Relaxed structures from a DFT study of a Ga dangling bond (backed by three N) near the interface of Si3N4 on the polar faces of Al0.25Ga0.75N

They can include metastable forms and reference structures, such as a clean host or a free molecule. Learned potentials proposed many of the starting structures, and made any amorphous part.

A reaction's end (Al20Ga55H22N146Si50, charge +1), relaxed in r2SCAN:
293
Lattice="11.4786 0 0 -0.4415 11.4701 0 -0.3003 -0.2072 23.7841" pbc="T T T"
H 7.27 10.319 0.022
N 10.196 1.201 0.475
N 0.042 6.632 0.54
N 9.173 4.409 0.682
N 6.989 1.981 0.784
N 3.832 2.715 0.838
N 0.749 3.522 0.84
N 6.088 5.027 0.769
N 2.126 8.899 0.84
N 10.563 9.682 0.819
N 4.303 11.082 0.78
N 1.637 0.418 0.946
N 3.101 5.806 0.947
N 8.303 7.372 0.919
N 5.243 8.044 0.911
N 7.467 10.424 1.007
Ga 8.741 2.498 1.242
Ga 10.139 7.859 1.328
Al 9.249 10.969 1.311
Ga 6.536 0.279 1.425
Ga 3.359 0.894 1.44
Al 0.405 1.679 1.354
Ga 5.688 3.189 1.4
Ga 10.951 4.873 1.399
Ga 7.834 5.573 1.444
Al 4.763 6.271 1.45
Ga 1.791 7.05 1.372
Al 0.84 10.189 1.411
Ga 2.578 4.098 1.457
Ga 6.986 8.633 1.542
Ga 3.901 9.331 1.496
N 9.228 10.938 3.232
N 0.359 1.755 3.271
N 8.79 2.515 3.253
N 10.966 4.846 3.311
N 10.104 7.843 3.289
N 0.862 10.077 3.324
N 6.528 0.207 3.375
N 3.492 0.954 3.387
N 5.662 3.321 3.36
N 2.577 4.056 3.406
N 7.826 5.547 3.368
N 4.825 6.33 3.373
N 1.737 7.113 3.372
N 3.898 9.322 3.423
N 6.948 8.614 3.452
Ga 1.685 0.445 3.917
Ga 10.099 1.242 3.938
Ga 6.999 2.014 3.93
Ga 9.203 4.287 3.946
Al 3.043 5.829 3.92
Ga 10.548 9.649 3.924
Ga 3.903 2.753 3.987
Ga 0.806 3.518 3.962
Al 6.088 5.057 3.971
Ga -0.032 6.61 3.986
Ga 8.334 7.343 3.971
Al 5.216 8.079 4.012
Al 2.138 8.857 3.994
Ga 7.457 10.435 3.967
Ga 4.345 11.144 4.034
N 3 5.842 5.849
N 1.698 0.46 5.895
N 10.101 1.227 5.895
N 6.99 1.957 5.908
N 3.897 2.748 5.934
N 0.777 3.543 5.92
N 9.255 4.3 5.9
N 6.108 5.043 5.859
N -0.029 6.558 5.94
N 8.338 7.36 5.91
N 5.192 8.13 5.896
N 2.167 8.852 5.9
N 10.539 9.651 5.879
N 7.424 10.456 5.925
N 4.372 11.129 5.993
Al 6.549 0.213 6.531
Ga 8.767 2.501 6.504
Ga 5.671 3.261 6.526
Ga 2.571 4.051 6.518
Al 10.986 4.802 6.515
Ga 7.876 5.558 6.489
Ga 4.774 6.319 6.511
Al 1.722 7.094 6.485
Ga 10.116 7.873 6.523
Ga 6.979 8.641 6.496
Al 3.895 9.366 6.523
Ga 0.834 10.146 6.543
Ga 9.216 10.916 6.534
Ga 3.457 0.962 6.563
Ga 0.389 1.738 6.553
N 6.54 0.215 8.45
N 10.997 4.789 8.415
N 7.83 5.554 8.428
N 1.728 7.093 8.379
N 6.947 8.623 8.447
N 3.924 9.33 8.423
N 3.43 0.996 8.54
N 0.425 1.699 8.532
N 8.765 2.504 8.453
N 5.634 3.286 8.493
N 2.615 4.004 8.485
N 4.829 6.314 8.475
N 10.11 7.91 8.47
N 0.851 10.192 8.523
N 9.219 10.914 8.492
Ga 9.205 4.317 9.018
Al 6.112 5.036 9.04
Ga -0.037 6.6 9.018
Ga 8.32 7.358 9.006
Al 5.225 8.086 9.022
Ga 10.095 1.236 9.099
Ga 6.99 2.011 9.068
Al 3.902 2.758 9.098
Ga 0.845 3.517 9.127
Ga 3.023 5.812 9.083
Ga 2.149 8.852 9.102
Ga 7.44 10.399 9.064
Ga 4.311 11.129 9.066
Al 1.721 0.452 9.169
Ga 10.566 9.688 9.177
N 9.198 4.32 10.943
N 6.135 5.005 10.939
N -0.019 6.641 10.944
N 8.345 7.385 10.918
N 5.211 8.081 10.915
N 3.909 2.767 11.007
N 2.966 5.841 11.035
N 7.442 10.409 11.044
N 4.29 11.043 11.047
N 1.7 0.453 11.107
N 10.075 1.295 11.05
N 7.05 1.999 11.062
N 0.821 3.495 11.134
N 2.173 8.801 11.077
N 10.567 9.752 11.205
Ga 6.511 0.201 11.494
Ga 10.969 4.868 11.521
Ga 4.784 6.266 11.547
Al 8.805 2.591 11.565
Ga 5.672 3.246 11.617
Ga 7.867 5.624 11.576
Ga 10.1 7.898 11.597
Ga 6.984 8.589 11.555
Al 3.914 9.239 11.583
Ga 3.479 0.983 11.704
Al 0.357 1.709 11.655
Al 1.663 7.063 11.669
Ga 9.151 11.02 11.728
Ga 2.6 4.063 11.781
Ga 0.944 10.113 11.871
H 0.219 1.504 13.232
H 3.799 1.139 13.296
N 6.102 0.059 13.427
N 8.948 2.958 13.37
N 10.786 5.202 13.45
N 5.011 6.109 13.446
N 6.97 8.295 13.449
H 4.92 10.846 13.367
N 8.067 5.779 13.496
N 1.378 7.134 13.542
N 9.986 7.823 13.492
N 4.045 8.678 13.566
N 5.587 3.168 13.737
N 2.954 4.276 13.656
N 9.017 0.005 13.812
N 1.574 9.819 13.819
H 6.559 3.435 13.937
H -0.023 4.537 13.869
Si 9.145 4.577 13.931
Si 8.39 7.424 14.005
Si 5.492 7.607 14.046
Si -0.229 6.838 14.116
H 4.161 9.532 14.124
Si 4.547 4.672 14.216
H 0.442 2.65 14.292
Si 2.35 8.314 14.323
H 9.331 10.975 14.347
Si 5.573 1.443 14.509
Si 8.862 1.741 14.545
Si 6.995 11.199 14.547
N 0.551 3.387 15.002
N 7.258 1.4 15.089
Si 2.171 3.902 15.118
Si 0.888 10.598 15.109
N 1.525 0.802 15.366
N 10.662 10.652 15.526
N 9.195 4.317 15.598
N 3.388 2.732 15.694
N 8.457 7.864 15.713
N 4.661 0.458 15.756
N 10.093 1.84 15.761
N 5.679 7.658 15.756
N 6.561 10.174 15.787
N 4.698 4.845 15.946
N -0.391 6.793 15.866
Si 10.614 3.463 16.028
N 2.795 8.039 16.005
Si -0.103 0.81 16.135
Si 3.011 1.179 16.143
H 9.025 5.104 16.211
N 1.942 5.254 16.242
Si 7.028 8.58 16.306
N 1.272 10.018 16.747
Si 4.535 3.357 16.846
Si 9.799 7.585 16.752
Si 4.358 7.925 16.752
Si 5.256 10.864 16.804
H 6.454 2.105 16.962
Si 0.492 5.753 17.007
Si 3.429 5.4 17.058
Si -0.379 10.201 17.151
N 4.226 9.577 17.377
N 11.07 4.211 17.468
Si 2.49 9.159 17.46
N 5.69 2.373 17.583
H 6.809 6.047 17.692
N 2.586 1.354 17.785
N 10.287 8.92 17.792
N -0.151 0.321 17.856
N 9.394 6.433 17.941
N 6.842 0.127 18.032
N 3.479 4.004 18.049
N 4.045 6.704 17.956
N 7.072 8.775 18.01
H 2.025 0.619 18.19
N 0.602 6.751 18.439
H 8.714 2.147 18.569
Si 7.923 5.992 18.652
Si 7.365 10.366 18.745
Si 2.668 2.731 18.798
Si 10.057 3.888 18.91
Si 5.895 1.283 19.025
N 9.643 2.209 18.977
N 8.351 4.428 19.198
Si 10.565 6.512 19.227
N 2.1 8.849 19.192
Si 10.358 0.688 19.28
N 8.973 10.676 19.358
Si 10.103 9.297 19.5
Si 6.497 8.127 19.581
Si 4.269 6.278 19.684
N 4.972 -0.07 19.811
N 1.302 3.027 19.829
Si 1.599 7.267 19.799
N 10.93 4.978 19.931
N 3.831 2.291 19.959
N 5.419 4.903 20.015
N 2.56 5.859 20.129
N 7.495 6.863 20.102
N 4.888 7.925 20.127
N 6.404 2.479 20.235
N 9.895 7.771 20.171
N 6.636 9.756 20.179
Si 7.109 4.049 20.301
N 2.136 0.321 20.362
Si 1.711 10.065 20.439
Si 1.123 4.654 20.475
N -0.034 9.891 20.45
Si 4.894 3.371 20.615
Si 3.769 0.736 20.655
Si 4.775 9.734 20.667
Si 1.122 1.595 20.915
N 10.983 0.935 20.999
H -0.395 10.705 20.968
Si 8.693 7.373 21.328
N 0.701 7.369 21.414
H 0.159 8.232 21.374
N 3.131 9.881 21.533
Si 7.257 10.096 21.779
N 8.362 0.285 22.016
N 7.344 4.326 22.038
N 0.773 4.829 22.186
N 9.545 6.03 22.217
N 8.204 8.748 22.177
N 4.069 0.944 22.331
N 4.5 3.648 22.267
N 5.525 10.147 22.265
H 7.559 0.83 22.352
Si 9.802 1.258 22.379
N 1.665 2.295 22.399
N 10.105 3.037 22.379
H 5.464 6.142 22.395
Si -0.164 6.243 22.505
Si 8.955 4.406 22.692
Si 5.759 4.753 22.801
Si 4.045 10.83 22.817
Si 3.419 2.413 22.903
Si 0.367 3.351 22.901
H 1.902 8.673 23.602
H 10.212 9.453 23.579
H 7.943 7.323 23.692
H 4.972 7.895 23.674

A reaction's end (Al20Ga55H22N146Si50, charge +1), relaxed in r2SCAN:
293
Lattice="11.4786 0 0 -0.4415 11.4701 0 -0.3003 -0.2072 23.7841" pbc="T T T"
H 7.268 10.326 0.022
N 10.196 1.2 0.477
N 0.041 6.633 0.54
N 9.172 4.406 0.679
N 6.99 1.981 0.778
N 3.835 2.716 0.835
N 0.749 3.522 0.842
N 6.089 5.026 0.761
N 2.126 8.901 0.838
N 10.563 9.684 0.818
N 4.303 11.082 0.781
N 1.636 0.42 0.942
N 3.101 5.807 0.939
N 8.304 7.372 0.917
N 5.244 8.044 0.906
N 7.467 10.425 1.006
Ga 8.739 2.5 1.246
Ga 10.139 7.861 1.33
Al 9.25 10.969 1.314
Ga 6.537 0.281 1.428
Ga 3.358 0.896 1.441
Al 0.405 1.679 1.357
Ga 5.691 3.189 1.399
Ga 10.95 4.874 1.4
Ga 7.835 5.574 1.442
Al 4.763 6.271 1.445
Ga 1.792 7.051 1.372
Al 0.84 10.191 1.411
Ga 2.58 4.101 1.456
Ga 6.986 8.634 1.541
Ga 3.901 9.331 1.495
N 9.229 10.942 3.231
N 0.359 1.758 3.272
N 8.791 2.519 3.252
N 10.966 4.85 3.31
N 10.105 7.847 3.289
N 0.863 10.082 3.322
N 6.528 0.211 3.373
N 3.491 0.96 3.385
N 5.664 3.325 3.355
N 2.577 4.061 3.403
N 7.826 5.551 3.364
N 4.825 6.333 3.367
N 1.737 7.117 3.368
N 6.949 8.618 3.449
N 3.898 9.325 3.42
Ga 1.685 0.45 3.919
Ga 10.099 1.246 3.94
Ga 6.999 2.018 3.93
Ga 9.203 4.291 3.947
Al 3.043 5.834 3.92
Ga 10.549 9.654 3.926
Ga 3.904 2.759 3.986
Ga 0.806 3.522 3.963
Al 6.089 5.062 3.969
Ga -0.031 6.614 3.987
Ga 8.334 7.347 3.97
Al 5.217 8.083 4.009
Al 2.138 8.861 3.993
Ga 7.457 10.438 3.965
Ga 4.345 11.148 4.032
N 3 5.851 5.847
N 1.696 0.468 5.894
N 10.1 1.235 5.894
N 6.991 1.965 5.902
N 3.898 2.759 5.931
N 0.777 3.551 5.92
N 9.255 4.306 5.898
N 6.11 5.05 5.856
N -0.028 6.565 5.939
N 8.34 7.367 5.907
N 5.194 8.137 5.89
N 2.166 8.86 5.897
N 10.54 9.659 5.88
N 7.426 10.462 5.919
N 4.371 11.137 5.986
Al 6.551 0.22 6.524
Ga 8.765 2.507 6.508
Ga 5.674 3.267 6.527
Ga 2.571 4.06 6.516
Al 10.985 4.81 6.517
Ga 7.878 5.566 6.489
Ga 4.776 6.327 6.508
Al 1.723 7.103 6.486
Ga 10.117 7.881 6.525
Ga 6.981 8.649 6.494
Al 3.895 9.372 6.518
Ga 0.834 10.154 6.545
Ga 9.215 10.923 6.536
Ga 3.456 0.972 6.557
Ga 0.388 1.746 6.555
N 6.541 0.222 8.433
N 10.995 4.801 8.416
N 7.835 5.565 8.426
N 1.728 7.107 8.379
N 6.951 8.633 8.441
N 3.925 9.338 8.412
N 3.427 1.013 8.529
N 0.423 1.709 8.534
N 8.762 2.511 8.454
N 5.638 3.295 8.491
N 2.614 4.019 8.481
N 4.83 6.326 8.47
N 10.112 7.922 8.47
N 0.852 10.206 8.527
N 9.218 10.924 8.492
Ga 9.203 4.322 9.021
Al 6.115 5.048 9.033
Ga -0.036 6.612 9.021
Ga 8.322 7.37 9.007
Al 5.229 8.098 9.016
Ga 4.314 11.142 9.046
Ga 10.092 1.245 9.104
Ga 6.987 2.005 9.081
Al 3.903 2.773 9.086
Ga 0.844 3.529 9.125
Ga 3.024 5.827 9.08
Ga 2.155 8.866 9.103
Ga 7.436 10.412 9.069
Al 1.723 0.467 9.166
Ga 10.564 9.702 9.181
N 9.196 4.323 10.948
N 6.138 5.026 10.927
N -0.015 6.655 10.947
N 8.352 7.396 10.919
N 5.22 8.098 10.906
N 3.91 2.786 10.998
N 2.968 5.857 11.033
N 7.44 10.415 11.036
N 4.266 11.057 11.002
N 1.71 0.478 11.118
N 10.074 1.307 11.054
N 7.04 1.983 11.062
N 0.82 3.509 11.13
N 2.179 8.819 11.078
N 10.569 9.771 11.212
Ga 10.967 4.88 11.52
Ga 4.787 6.287 11.541
Ga 6.479 0.161 11.567
Al 8.789 2.59 11.572
Ga 5.687 3.264 11.591
Ga 7.87 5.636 11.572
Ga 10.105 7.914 11.599
Ga 6.99 8.603 11.557
Al 3.93 9.266 11.584
Ga 3.509 0.995 11.652
Al 0.353 1.727 11.656
Al 1.67 7.083 11.67
Ga 9.135 11.036 11.741
Ga 2.598 4.078 11.77
Ga 0.951 10.131 11.861
H 0.219 1.525 13.231
H 3.972 1.244 13.311
N 6.066 -0.037 13.403
N 8.921 2.962 13.381
N 10.789 5.212 13.45
N 5.005 6.118 13.443
N 8.071 5.788 13.492
N 1.39 7.172 13.546
N 9.995 7.833 13.496
N 6.979 8.299 13.452
N 4.059 8.679 13.541
N 2.947 4.278 13.649
N 5.591 3.196 13.679
N 8.981 0.018 13.813
N 1.607 9.865 13.833
H 6.556 3.455 13.919
H -0.026 4.542 13.867
Si 9.141 4.582 13.93
H 4.306 9.619 13.882
Si 8.397 7.429 14.003
Si 5.495 7.619 14.035
Si -0.217 6.85 14.116
Si 4.549 4.671 14.192
Si 5.558 1.399 14.275
H 0.422 2.652 14.285
Si 2.386 8.35 14.315
H 9.277 10.984 14.352
Si 6.919 11.195 14.489
Si 8.79 1.741 14.556
N 0.533 3.387 14.999
N 7.179 1.407 15.095
Si 2.152 3.909 15.103
Si 0.852 10.593 15.114
H 3.83 11.059 15.098
N 1.445 0.807 15.364
N 10.633 10.618 15.547
N 9.19 4.332 15.598
N 4.564 0.358 15.714
N 3.346 2.716 15.684
N 8.466 7.861 15.716
N 10.042 1.841 15.77
N 5.684 7.655 15.751
N 6.575 10.18 15.797
N 4.701 4.81 15.932
N -0.383 6.795 15.869
Si 10.596 3.458 16.025
N 2.803 8.057 16.007
Si -0.181 0.787 16.14
Si 2.876 1.216 16.175
H 9.034 5.125 16.207
N 1.946 5.25 16.241
Si 7.036 8.579 16.297
Si 4.365 7.914 16.748
Si 4.511 3.319 16.817
Si 9.806 7.583 16.754
N 1.28 10.039 16.757
H 6.373 1.991 16.884
Si 5.324 10.814 16.867
Si 3.441 5.382 17.049
Si 0.493 5.747 17.006
Si -0.376 10.192 17.172
N 4.24 9.564 17.391
N 5.597 2.227 17.512
N 11.067 4.201 17.467
Si 2.493 9.158 17.461
H 6.811 6.048 17.685
N 2.516 1.369 17.809
N 10.301 8.907 17.811
N -0.177 0.311 17.863
N 9.398 6.431 17.942
N 4.052 6.689 17.947
N 3.489 3.987 18.04
N 7.072 8.77 18.01
N 6.866 0.113 18.059
H 1.944 0.644 18.218
N 0.604 6.739 18.442
H 8.727 2.136 18.543
Si 7.926 5.988 18.645
Si 2.658 2.743 18.815
Si 7.386 10.344 18.765
Si 10.057 3.88 18.91
Si 5.881 1.262 19.019
N 9.636 2.201 18.994
N 8.349 4.422 19.184
Si 10.565 6.504 19.229
N 2.1 8.844 19.192
Si 10.351 0.681 19.299
N 8.98 10.66 19.384
Si 10.112 9.284 19.516
Si 6.495 8.114 19.581
Si 4.269 6.27 19.678
N 4.965 -0.084 19.807
N 1.298 3.029 19.844
Si 1.6 7.259 19.799
N 10.925 4.97 19.934
N 3.828 2.28 19.955
N 5.419 4.897 20.004
N 2.562 5.851 20.127
N 7.496 6.852 20.1
N 4.885 7.916 20.124
N 6.396 2.479 20.192
N 9.897 7.759 20.179
N 6.636 9.74 20.186
Si 7.11 4.043 20.289
N 2.132 0.314 20.368
Si 1.713 10.058 20.445
Si 1.117 4.653 20.483
N -0.03 9.881 20.465
Si 4.892 3.366 20.602
Si 3.766 0.727 20.656
Si 4.774 9.721 20.672
Si 1.121 1.589 20.925
N 10.984 0.927 21.008
H -0.39 10.695 20.982
Si 8.692 7.361 21.331
N 0.705 7.36 21.415
H 0.166 8.225 21.378
N 3.132 9.874 21.535
Si 7.258 10.084 21.787
N 8.362 0.275 22.023
N 7.345 4.31 22.027
N 0.771 4.826 22.191
N 9.544 6.02 22.218
N 8.203 8.735 22.181
N 4.072 0.939 22.328
N 4.505 3.64 22.256
N 5.524 10.14 22.267
H 7.562 0.813 22.38
Si 9.801 1.252 22.39
N 1.667 2.292 22.404
N 10.107 3.031 22.38
H 5.471 6.133 22.381
Si -0.165 6.239 22.51
Si 8.955 4.397 22.69
Si 5.762 4.745 22.794
Si 4.046 10.826 22.82
Si 3.422 2.41 22.902
Si 0.367 3.347 22.906
H 1.902 8.674 23.6
H 10.213 9.454 23.578
H 7.946 7.328 23.691
H 4.973 7.897 23.67

A reaction's end (Al20Ga55H22N146Si50, charge +1), relaxed in r2SCAN:
293
Lattice="11.4786 0 0 -0.4415 11.4701 0 -0.3003 -0.2072 23.7841" pbc="T T T"
H 7.251 10.324 0.02
N 10.195 1.203 0.475
N 0.041 6.634 0.542
N 9.174 4.41 0.682
N 6.987 1.983 0.788
N 3.831 2.717 0.841
N 0.748 3.524 0.843
N 6.088 5.029 0.772
N 2.124 8.9 0.839
N 10.56 9.683 0.816
N 4.302 11.082 0.782
N 8.301 7.372 0.916
N 5.24 8.044 0.909
N 1.635 0.419 0.95
N 3.099 5.806 0.95
N 7.462 10.425 1.003
Ga 8.74 2.5 1.238
Ga 10.137 7.859 1.324
Al 9.245 10.969 1.303
Ga 6.533 0.281 1.425
Ga 3.358 0.895 1.438
Al 0.402 1.68 1.353
Ga 5.686 3.192 1.399
Ga 10.95 4.875 1.399
Ga 7.834 5.574 1.444
Al 4.762 6.271 1.448
Ga 1.789 7.051 1.37
Al 0.837 10.189 1.408
Ga 2.577 4.098 1.457
Ga 6.984 8.633 1.537
Ga 3.9 9.332 1.493
N 9.222 10.937 3.224
N 0.354 1.755 3.273
N 8.787 2.516 3.25
N 10.961 4.846 3.311
N 10.098 7.841 3.287
N 0.857 10.076 3.323
N 6.523 0.206 3.375
N 3.488 0.954 3.389
N 5.657 3.321 3.361
N 2.574 4.055 3.408
N 7.822 5.547 3.368
N 4.822 6.329 3.372
N 1.732 7.112 3.369
N 6.945 8.613 3.447
N 3.895 9.321 3.422
Ga 1.68 0.445 3.911
Ga 10.09 1.24 3.931
Ga 6.995 2.015 3.923
Ga 9.199 4.287 3.945
Al 3.039 5.829 3.916
Ga 10.539 9.648 3.917
Ga 3.899 2.753 3.986
Ga 0.8 3.52 3.957
Al 6.085 5.058 3.969
Ga -0.037 6.61 3.984
Ga 8.329 7.342 3.97
Al 5.215 8.077 4.008
Al 2.134 8.854 3.987
Ga 7.453 10.432 3.96
Ga 4.34 11.143 4.031
N 2.996 5.842 5.847
N 1.69 0.458 5.898
N 10.088 1.224 5.888
N 6.985 1.957 5.9
N 3.891 2.747 5.94
N 0.77 3.546 5.916
N 9.248 4.299 5.899
N 6.103 5.042 5.858
N -0.035 6.557 5.939
N 8.33 7.358 5.91
N 5.19 8.126 5.891
N 2.161 8.847 5.891
N 10.526 9.648 5.872
N 7.419 10.452 5.916
N 4.364 11.127 5.995
Al 6.551 0.212 6.517
Ga 0.372 1.742 6.535
Ga 8.758 2.5 6.504
Ga 5.671 3.26 6.521
Ga 2.562 4.054 6.51
Al 10.976 4.803 6.514
Ga 7.87 5.556 6.491
Ga 4.771 6.316 6.51
Al 1.716 7.091 6.483
Ga 10.107 7.87 6.522
Ga 6.974 8.641 6.498
Al 3.889 9.356 6.51
Ga 0.822 10.132 6.524
Ga 9.206 10.912 6.533
Ga 3.449 0.961 6.554
N 6.544 0.214 8.428
N 10.987 4.789 8.414
N 7.822 5.55 8.431
N 1.722 7.092 8.377
N 6.941 8.624 8.448
N 3.918 9.315 8.406
N 0.398 1.705 8.509
N 8.751 2.502 8.451
N 5.632 3.284 8.489
N 2.604 4.008 8.481
N 4.824 6.308 8.476
N 10.1 7.904 8.469
N 0.832 10.171 8.499
N 9.207 10.91 8.492
N 3.417 0.993 8.566
Ga 9.195 4.311 9.024
Al 6.107 5.032 9.047
Ga -0.044 6.599 9.02
Ga 8.31 7.354 9.009
Al 5.223 8.079 9.024
Ga 4.34 11.102 9.014
Al 1.663 0.434 9.097
Ga 10.073 1.233 9.1
Ga 6.981 1.999 9.084
Al 3.903 2.782 9.066
Ga 0.832 3.518 9.119
Ga 3.016 5.817 9.084
Ga 2.145 8.851 9.1
Ga 7.428 10.402 9.084
Ga 10.548 9.68 9.179
N 9.192 4.311 10.95
N 6.122 4.993 10.948
N -0.019 6.64 10.945
N 8.338 7.377 10.92
N 5.208 8.081 10.913
N 1.643 0.429 11.037
N 10.062 1.29 11.05
N 3.906 2.761 11.008
N 2.962 5.837 11.038
N 4.283 11.031 10.999
N 7.039 1.982 11.061
N 0.816 3.49 11.126
N 2.176 8.805 11.072
N 7.418 10.413 11.055
N 10.552 9.747 11.205
Ga 3.443 0.936 11.274
Ga 10.961 4.868 11.524
Ga 6.479 0.185 11.613
Al 0.337 1.708 11.637
Al 8.79 2.58 11.578
Ga 5.687 3.228 11.639
Ga 7.861 5.618 11.585
Ga 4.781 6.269 11.559
Ga 10.092 7.891 11.601
Ga 6.981 8.59 11.562
Al 3.922 9.242 11.608
Al 1.663 7.069 11.674
Ga 2.582 4.071 11.789
Ga 9.129 11.018 11.754
Ga 0.927 10.091 11.867
H 0.282 1.48 13.215
N 6.079 0.097 13.449
H 3.402 0.728 13.42
H 3.258 1.474 13.393
N 8.954 2.939 13.385
N 6.979 8.283 13.449
N 10.797 5.203 13.451
N 8.074 5.766 13.501
N 5.002 6.112 13.457
N 1.393 7.164 13.545
N 9.991 7.817 13.493
N 4.064 8.697 13.553
N 2.968 4.244 13.657
N 9.025 -0.008 13.8
N 5.592 3.145 13.756
N 1.597 9.854 13.809
H 6.568 3.422 13.935
H -0.011 4.537 13.872
Si 9.154 4.565 13.938
Si 8.395 7.415 14.011
Si 5.493 7.619 14.049
H 4.265 9.625 13.958
Si -0.214 6.844 14.12
Si 4.561 4.665 14.227
H 0.458 2.652 14.301
Si 2.388 8.347 14.32
H 9.32 10.958 14.354
Si 6.963 11.186 14.492
Si 5.714 1.406 14.556
Si 8.885 1.718 14.57
N 0.561 3.398 14.999
Si 2.178 3.906 15.132
Si 0.904 10.605 15.117
N 7.328 1.389 15.202
N 1.551 0.806 15.39
N 10.68 10.656 15.531
N 9.211 4.315 15.604
N 3.38 2.744 15.717
N 8.465 7.86 15.714
N 4.688 0.498 15.793
N 10.13 1.839 15.767
N 5.691 7.659 15.757
N 6.585 10.179 15.787
N -0.382 6.796 15.869
Si 10.631 3.465 16.033
N 4.708 4.848 15.953
N 2.812 8.049 16.004
Si -0.078 0.809 16.152
Si 3.037 1.189 16.178
H 9.042 5.105 16.215
N 1.952 5.266 16.242
Si 7.038 8.591 16.302
N 1.285 10.014 16.749
Si 9.805 7.585 16.754
Si 4.373 7.934 16.752
Si 5.278 10.868 16.799
Si 4.544 3.362 16.859
H 6.468 2.121 16.98
Si 0.502 5.76 17.01
Si 3.438 5.408 17.063
Si -0.366 10.196 17.155
N 4.243 9.584 17.383
N 11.085 4.215 17.472
Si 2.509 9.164 17.463
N 5.707 2.395 17.605
H 6.815 6.046 17.694
N 2.594 1.361 17.811
N 10.295 8.918 17.795
N -0.134 0.313 17.868
N 9.402 6.432 17.943
N 6.854 0.129 18.041
N 4.053 6.713 17.959
N 7.081 8.776 18.012
N 3.485 4.016 18.06
H 2.037 0.625 18.218
N 0.61 6.754 18.444
H 8.746 2.142 18.521
Si 7.93 5.992 18.653
Si 7.374 10.367 18.746
Si 2.672 2.745 18.811
Si 10.067 3.89 18.914
Si 5.915 1.284 19.03
N 9.654 2.208 18.975
N 8.358 4.428 19.201
Si 10.571 6.515 19.229
N 2.11 8.854 19.195
Si 10.367 0.687 19.284
N 8.981 10.676 19.363
Si 10.111 9.299 19.502
Si 6.503 8.129 19.579
Si 4.276 6.283 19.686
N 4.979 -0.059 19.817
N 1.299 3.033 19.835
Si 1.606 7.272 19.802
N 10.934 4.982 19.936
N 3.821 2.307 19.984
N 5.426 4.907 20.023
N 2.566 5.865 20.135
N 7.501 6.865 20.104
N 4.895 7.928 20.131
N 6.407 2.48 20.248
N 9.901 7.773 20.173
N 6.642 9.758 20.18
Si 7.114 4.051 20.303
N 2.142 0.324 20.372
Si 1.719 10.069 20.443
Si 1.127 4.66 20.48
N -0.027 9.892 20.455
Si 4.899 3.376 20.625
Si 3.775 0.746 20.66
Si 4.783 9.739 20.667
Si 1.127 1.599 20.919
N 10.988 0.939 21.003
H -0.388 10.703 20.974
Si 8.697 7.377 21.328
N 0.706 7.373 21.419
H 0.164 8.237 21.378
N 3.139 9.882 21.536
Si 7.264 10.097 21.78
N 8.367 0.288 22.014
N 7.347 4.331 22.041
N 0.776 4.833 22.191
N 9.549 6.033 22.219
N 8.211 8.75 22.18
H 7.56 0.835 22.338
N 4.073 0.947 22.338
N 4.506 3.654 22.277
N 5.532 10.151 22.269
Si 9.805 1.261 22.377
N 1.667 2.299 22.404
N 10.107 3.041 22.38
H 5.466 6.148 22.401
Si -0.162 6.246 22.506
Si 8.958 4.41 22.692
Si 5.763 4.758 22.803
Si 4.05 10.832 22.817
Si 3.422 2.417 22.905
Si 0.369 3.354 22.903
H 1.9 8.674 23.602
H 10.209 9.451 23.575
H 7.942 7.322 23.689
H 4.968 7.895 23.672
